Relaxed crystal structures

Bi2OSe2 (P4/nmm), relaxed in rev-vdW-DF2:
{"group": "P4/nmm", "origin": 2, "cell": {"a": 4.063, "c": 14.728}, "sites": [["Bi", "2c", 0.25, 0.25, 0.084], ["Bi", "2c", 0.25, 0.25, 0.636], ["O", "2a", 0.75, 0.25, 0], ["Se", "2c", 0.25, 0.25, 0.4028], ["Se", "2c", 0.25, 0.25, 0.817]]}

Sb2OSe2 (P4/nmm), relaxed in rev-vdW-DF2:
{"group": "P4/nmm", "origin": 2, "cell": {"a": 3.971, "c": 14.248}, "sites": [["Sb", "2c", 0.25, 0.25, 0.0845], ["Sb", "2c", 0.25, 0.25, 0.6351], ["O", "2a", 0.75, 0.25, 0], ["Se", "2c", 0.25, 0.25, 0.3936], ["Se", "2c", 0.25, 0.25, 0.816]]}

Sb2OS2 (P4/nmm), relaxed in rev-vdW-DF2:
{"group": "P4/nmm", "origin": 2, "cell": {"a": 3.864, "c": 13.556}, "sites": [["Sb", "2c", 0.25, 0.25, 0.091], ["Sb", "2c", 0.25, 0.25, 0.6334], ["O", "2a", 0.75, 0.25, 0], ["S", "2c", 0.25, 0.25, 0.3863], ["S", "2c", 0.25, 0.25, 0.8128]]}

Bi2OTe2 (P4/nmm), relaxed in rev-vdW-DF2:
{"group": "P4/nmm", "origin": 2, "cell": {"a": 4.215, "c": 16.034}, "sites": [["Bi", "2c", 0.25, 0.25, 0.0736], ["Bi", "2c", 0.25, 0.25, 0.6433], ["O", "2a", 0.75, 0.25, 0], ["Te", "2c", 0.25, 0.25, 0.4104], ["Te", "2c", 0.25, 0.25, 0.8232]]}
